Relaxed structures from a DFT study of a vacancy of O at the 180° domain wall on (010) in polar orthorhombic (Pca21) HfO2

They can include metastable forms and reference structures, such as a clean host or a free molecule. Learned potentials proposed many of the starting structures, and made any amorphous part.

The defect with the wall at one place (Hf72O143), relaxed in r2SCAN+rVV10:
215
Lattice="5.0433 5.2312 0 -5.0433 5.2312 0 -0.0006 0.0002 45.3435" pbc="T T T"
O -1.305 1.551 0.005
O 1.218 3.766 0.005
O -1.304 4.084 0.008
O 3.74 4.084 0.008
O -3.827 6.299 0.007
O 1.216 6.299 0.007
O -1.305 6.782 0.005
O 1.218 8.997 0.005
Hf 0.033 2.528 1.221
Hf -2.487 5.325 1.222
Hf 2.556 5.325 1.222
Hf 0.033 7.759 1.221
O 1.758 1.894 2.243
O -0.764 5.961 2.244
O 4.28 5.961 2.243
O 1.758 7.125 2.243
O -0.835 3.378 2.836
O -3.357 4.476 2.836
O 1.686 4.476 2.836
O -0.835 8.61 2.836
Hf -2.565 2.771 3.89
Hf 2.479 2.77 3.89
Hf -0.043 5.084 3.891
Hf -0.043 10.315 3.891
O -1.288 1.419 4.878
O -3.809 6.436 4.878
O 1.234 6.436 4.878
O -1.288 6.65 4.878
O 1.234 3.83 5.252
O -1.288 4.026 5.252
O 3.755 4.025 5.252
O 1.234 9.061 5.252
Hf -0.027 2.456 6.239
Hf -2.548 5.4 6.238
Hf 2.495 5.4 6.238
Hf -0.027 7.687 6.239
O 1.797 1.929 7.223
O -0.725 5.928 7.223
O 4.318 5.927 7.223
O 1.796 7.16 7.223
O -0.731 3.314 7.935
O -3.253 4.543 7.935
O 1.791 4.543 7.935
O -0.73 8.545 7.935
Hf -2.555 2.789 8.921
Hf 2.489 2.789 8.921
Hf -0.033 5.068 8.922
Hf -0.033 10.299 8.922
O -1.291 1.398 9.888
O -3.812 6.459 9.888
O 1.231 6.46 9.889
O -1.291 6.629 9.889
O 1.231 3.845 10.291
O -1.291 4.013 10.29
O 3.753 4.012 10.292
O 1.231 9.076 10.291
Hf -0.031 2.451 11.256
Hf -2.552 5.407 11.256
Hf 2.492 5.406 11.257
Hf -0.03 7.683 11.257
O 1.801 1.933 12.239
O -0.72 5.926 12.24
O 4.325 5.924 12.237
O 1.803 7.165 12.237
O -0.72 3.311 12.959
O -3.241 4.55 12.962
O 1.804 4.55 12.961
O -0.716 8.54 12.964
Hf -2.551 2.795 13.939
Hf 2.493 2.79 13.943
Hf -0.028 5.067 13.942
Hf -0.028 10.3 13.942
O -1.288 1.398 14.899
O -3.807 6.461 14.913
O 1.233 6.465 14.906
O -1.29 6.629 14.912
O 1.234 3.841 15.31
O -1.289 4.015 15.306
O 3.756 4.013 15.313
O 1.237 9.082 15.318
Hf -0.036 2.447 16.272
Hf -2.548 5.403 16.281
Hf 2.496 5.412 16.274
Hf -0.024 7.687 16.275
O 1.769 1.914 17.288
O -0.727 5.939 17.264
O 4.319 5.927 17.261
O 1.806 7.175 17.255
O -0.739 3.321 17.957
O -3.216 4.577 18.011
O 1.79 4.557 17.96
O -0.685 8.544 17.987
Hf 2.523 2.81 18.928
Hf -2.543 2.787 18.959
Hf -0.042 5.053 18.954
Hf -0.006 10.332 18.986
O -1.228 1.404 19.916
O 1.227 6.427 19.939
O -1.362 6.621 19.939
O 1.232 3.759 20.279
O -1.288 4.018 20.319
O 3.758 4.04 20.319
O 1.228 9.044 20.317
Hf -0.03 2.447 21.304
Hf -2.616 5.361 21.283
Hf 2.475 5.373 21.31
Hf -0.071 7.675 21.3
O 1.699 1.846 22.318
O -0.837 5.983 22.346
O 1.676 7.085 22.344
O 4.169 5.992 22.38
O 1.734 4.483 22.923
O -0.779 8.564 22.94
O -0.757 3.314 22.97
O -3.297 4.496 22.956
Hf -2.496 2.691 23.965
Hf 2.54 2.689 23.965
Hf 0.011 5.127 23.957
Hf 0.022 10.354 23.966
O -1.322 1.455 25.207
O 1.209 3.676 25.179
O -1.321 4.158 25.184
O 3.722 4.15 25.174
O -3.835 6.375 25.164
O 1.205 6.367 25.167
O -1.317 6.689 25.18
O 1.206 8.9 25.187
Hf -0.134 2.707 26.398
Hf -2.658 5.135 26.397
Hf 2.392 5.139 26.392
Hf -0.136 7.928 26.398
O -1.854 3.343 27.424
O 3.188 3.339 27.417
O 0.666 4.505 27.416
O 0.66 9.735 27.415
O 0.741 1.852 28.006
O -1.781 5.989 28.007
O 3.255 5.985 28.016
O 0.741 7.086 28.009
Hf -0.055 0.148 29.065
Hf -0.053 5.379 29.064
Hf -2.574 7.693 29.064
Hf 2.469 7.692 29.067
O 1.193 3.814 30.052
O -1.328 4.029 30.055
O 3.715 4.027 30.054
O 1.193 9.045 30.052
O -1.327 1.404 30.428
O -3.85 6.439 30.424
O 1.193 6.438 30.427
O -1.328 6.635 30.425
Hf -0.066 2.777 31.414
Hf -2.589 5.066 31.413
Hf 2.455 5.065 31.414
Hf -0.067 8.008 31.413
O -1.887 3.306 32.399
O 3.156 3.306 32.398
O 0.635 4.536 32.399
O 0.634 9.768 32.398
O 0.641 1.92 33.109
O -1.88 5.923 33.109
O 3.162 5.922 33.11
O 0.641 7.151 33.109
Hf -0.057 0.166 34.096
Hf -0.057 5.397 34.096
Hf -2.578 7.677 34.096
Hf 2.465 7.677 34.096
O 1.202 3.836 35.065
O -1.319 4.008 35.065
O 3.724 4.008 35.065
O 1.202 9.067 35.065
O -1.319 1.393 35.465
O -3.841 6.451 35.465
O 1.202 6.451 35.465
O -1.32 6.624 35.465
Hf -0.056 2.782 36.433
Hf -2.577 5.062 36.433
Hf 2.466 5.062 36.433
Hf -0.055 8.013 36.433
O -1.878 3.308 37.421
O 3.165 3.308 37.421
O 0.643 4.536 37.421
O 0.644 9.767 37.421
O 0.638 1.922 38.132
O -1.884 5.922 38.132
O 3.16 5.922 38.132
O 0.638 7.154 38.132
Hf -0.062 0.163 39.115
Hf -0.062 5.394 39.115
Hf -2.583 7.682 39.116
Hf 2.46 7.682 39.116
O 1.2 3.824 40.104
O -1.322 4.021 40.104
O 3.722 4.021 40.104
O 1.2 9.056 40.104
O -1.323 1.415 40.477
O -3.845 6.431 40.477
O 1.199 6.431 40.477
O -1.323 6.646 40.477
Hf -0.046 2.766 41.464
Hf -2.567 5.08 41.464
Hf 2.476 5.08 41.464
Hf -0.046 7.997 41.463
O -1.773 3.375 42.52
O -4.295 4.471 42.521
O 0.748 4.471 42.521
O -1.773 8.606 42.521
O 0.675 1.889 43.112
O -1.847 5.956 43.112
O 3.197 5.957 43.112
O 0.675 7.12 43.112
Hf 2.398 2.526 44.132
Hf -0.122 5.322 44.133
Hf 4.921 5.322 44.133
Hf 2.398 7.757 44.132

The defect with the wall at one place (Hf72O143), relaxed in r2SCAN+rVV10:
215
Lattice="5.0433 5.2312 0 -5.0433 5.2312 0 -0.0006 0.0002 45.3435" pbc="T T T"
O -1.305 1.551 0.005
O 1.217 3.766 0.005
O -1.304 4.084 0.009
O 3.739 4.084 0.009
O -3.827 6.299 0.007
O 1.216 6.299 0.007
O -1.305 6.782 0.005
O 1.217 8.997 0.005
Hf 0.033 2.528 1.222
Hf -2.487 5.325 1.222
Hf 2.556 5.325 1.222
Hf 0.033 7.759 1.222
O 1.758 1.895 2.243
O -0.764 5.961 2.244
O 4.279 5.961 2.244
O 1.758 7.126 2.243
O -0.835 3.379 2.836
O -3.358 4.477 2.836
O 1.686 4.477 2.836
O -0.835 8.61 2.836
Hf -2.565 2.771 3.89
Hf 2.478 2.771 3.89
Hf -0.044 5.085 3.891
Hf -0.044 10.316 3.891
O -1.289 1.42 4.878
O -3.81 6.437 4.878
O 1.233 6.437 4.878
O -1.288 6.651 4.879
O 1.233 3.83 5.252
O -1.289 4.026 5.252
O 3.754 4.026 5.252
O 1.233 9.062 5.252
Hf -0.028 2.457 6.239
Hf -2.549 5.401 6.239
Hf 2.494 5.401 6.239
Hf -0.028 7.688 6.239
O 1.796 1.93 7.223
O -0.727 5.928 7.223
O 4.317 5.928 7.223
O 1.795 7.161 7.223
O -0.732 3.315 7.936
O -3.254 4.544 7.935
O 1.79 4.544 7.936
O -0.732 8.546 7.936
Hf -2.556 2.79 8.922
Hf 2.487 2.79 8.922
Hf -0.034 5.069 8.922
Hf -0.035 10.3 8.922
O -1.293 1.399 9.888
O -3.814 6.461 9.888
O 1.229 6.461 9.889
O -1.293 6.63 9.889
O 1.229 3.846 10.292
O -1.293 4.014 10.291
O 3.751 4.013 10.292
O 1.229 9.078 10.292
Hf -0.033 2.452 11.257
Hf -2.554 5.408 11.257
Hf 2.49 5.408 11.257
Hf -0.032 7.684 11.258
O 1.8 1.935 12.239
O -0.722 5.926 12.24
O 4.324 5.925 12.237
O 1.802 7.167 12.237
O -0.722 3.312 12.96
O -3.244 4.552 12.963
O 1.802 4.551 12.963
O -0.718 8.542 12.965
Hf -2.555 2.796 13.941
Hf 2.49 2.792 13.943
Hf -0.031 5.068 13.943
Hf -0.031 10.301 13.943
O -1.291 1.398 14.898
O -3.81 6.464 14.911
O 1.23 6.467 14.905
O -1.293 6.63 14.91
O 1.231 3.844 15.312
O -1.292 4.014 15.308
O 3.753 4.012 15.315
O 1.233 9.085 15.319
Hf -0.038 2.447 16.272
Hf -2.55 5.407 16.279
Hf 2.493 5.413 16.274
Hf -0.027 7.687 16.276
O 1.812 7.181 17.248
O 1.775 1.921 17.282
O -0.72 5.934 17.255
O 4.326 5.922 17.253
O -0.738 3.319 17.962
O -3.217 4.58 18.012
O 1.79 4.561 17.966
O -0.688 8.541 17.993
Hf 2.506 2.815 18.938
Hf -2.553 2.795 18.96
Hf -0.052 5.052 18.956
Hf -0.014 10.325 18.983
O -1.238 1.392 19.897
O 1.221 6.448 19.916
O -1.366 6.609 19.916
O 1.222 3.793 20.292
O -1.298 3.998 20.324
O 3.749 4.018 20.328
O 1.219 9.073 20.326
Hf -0.025 2.43 21.288
Hf -2.607 5.38 21.274
Hf 2.482 5.396 21.296
Hf -0.063 7.662 21.287
O 1.792 1.911 22.242
O -0.729 5.922 22.264
O 4.276 5.924 22.291
O 1.781 7.155 22.263
O -0.726 3.289 23.002
O -3.264 4.534 22.997
O 1.776 4.524 22.966
O -0.742 8.532 22.98
Hf -2.559 2.773 23.966
Hf 2.477 2.767 23.964
Hf -0.048 5.059 23.959
Hf -0.044 10.286 23.972
O -3.825 6.438 24.946
O 1.219 6.433 24.948
O -1.305 6.628 24.95
O -1.304 1.396 24.964
O 1.22 3.81 25.321
O -1.304 4.024 25.332
O 3.736 4.016 25.324
O 1.217 9.04 25.335
Hf -0.056 2.46 26.313
Hf -2.581 5.375 26.313
Hf 2.464 5.376 26.312
Hf -0.057 7.684 26.313
O 1.674 1.849 27.367
O -0.85 5.981 27.369
O 4.195 5.981 27.371
O 1.671 7.078 27.371
O -0.773 3.332 27.964
O -3.293 4.498 27.964
O 1.747 4.496 27.96
O -0.773 8.564 27.961
Hf -2.498 2.698 28.983
Hf 2.545 2.699 28.981
Hf 0.024 5.133 28.982
Hf 0.025 10.364 28.982
O -1.315 1.46 30.202
O 1.21 3.676 30.2
O -1.313 4.158 30.199
O 3.73 4.158 30.198
O -3.835 6.374 30.197
O 1.208 6.373 30.198
O -1.314 6.692 30.2
O 1.209 8.907 30.201
Hf -0.129 2.701 31.416
Hf -2.65 5.136 31.415
Hf 2.394 5.137 31.415
Hf -0.13 7.931 31.416
O -1.85 3.339 32.438
O 3.193 3.339 32.438
O 0.671 4.501 32.437
O 0.67 9.732 32.437
O 0.745 1.852 33.028
O -1.777 5.988 33.027
O 3.265 5.987 33.028
O 0.745 7.084 33.028
Hf -0.049 0.147 34.084
Hf -0.049 5.378 34.084
Hf -2.571 7.693 34.084
Hf 2.472 7.693 34.084
O 1.197 3.812 35.074
O -1.325 4.029 35.074
O 3.719 4.029 35.074
O 1.197 9.043 35.074
O -1.325 1.405 35.444
O -3.846 6.435 35.444
O 1.197 6.435 35.444
O -1.325 6.637 35.444
Hf -0.062 2.775 36.434
Hf -2.583 5.067 36.434
Hf 2.46 5.067 36.434
Hf -0.062 8.006 36.434
O -1.874 3.312 37.425
O 3.17 3.312 37.425
O 0.648 4.53 37.425
O 0.648 9.761 37.425
O 0.648 1.915 38.124
O -1.873 5.927 38.124
O 3.17 5.927 38.124
O 0.648 7.146 38.124
Hf -0.061 0.16 39.114
Hf -0.061 5.391 39.114
Hf -2.582 7.683 39.114
Hf 2.461 7.683 39.114
O 1.2 3.821 40.105
O -1.322 4.023 40.105
O 3.721 4.023 40.105
O 1.2 9.052 40.105
O -1.323 1.415 40.475
O -3.845 6.428 40.475
O 1.199 6.428 40.475
O -1.323 6.647 40.475
Hf -0.046 2.764 41.464
Hf -2.567 5.08 41.465
Hf 2.476 5.08 41.464
Hf -0.046 7.996 41.464
O -1.772 3.375 42.522
O -4.293 4.469 42.522
O 0.75 4.469 42.522
O -1.771 8.607 42.522
O 0.677 1.887 43.11
O -1.845 5.957 43.111
O 3.199 5.957 43.111
O 0.677 7.118 43.11
Hf 2.398 2.526 44.132
Hf -0.122 5.322 44.133
Hf 4.922 5.321 44.133
Hf 2.398 7.757 44.132
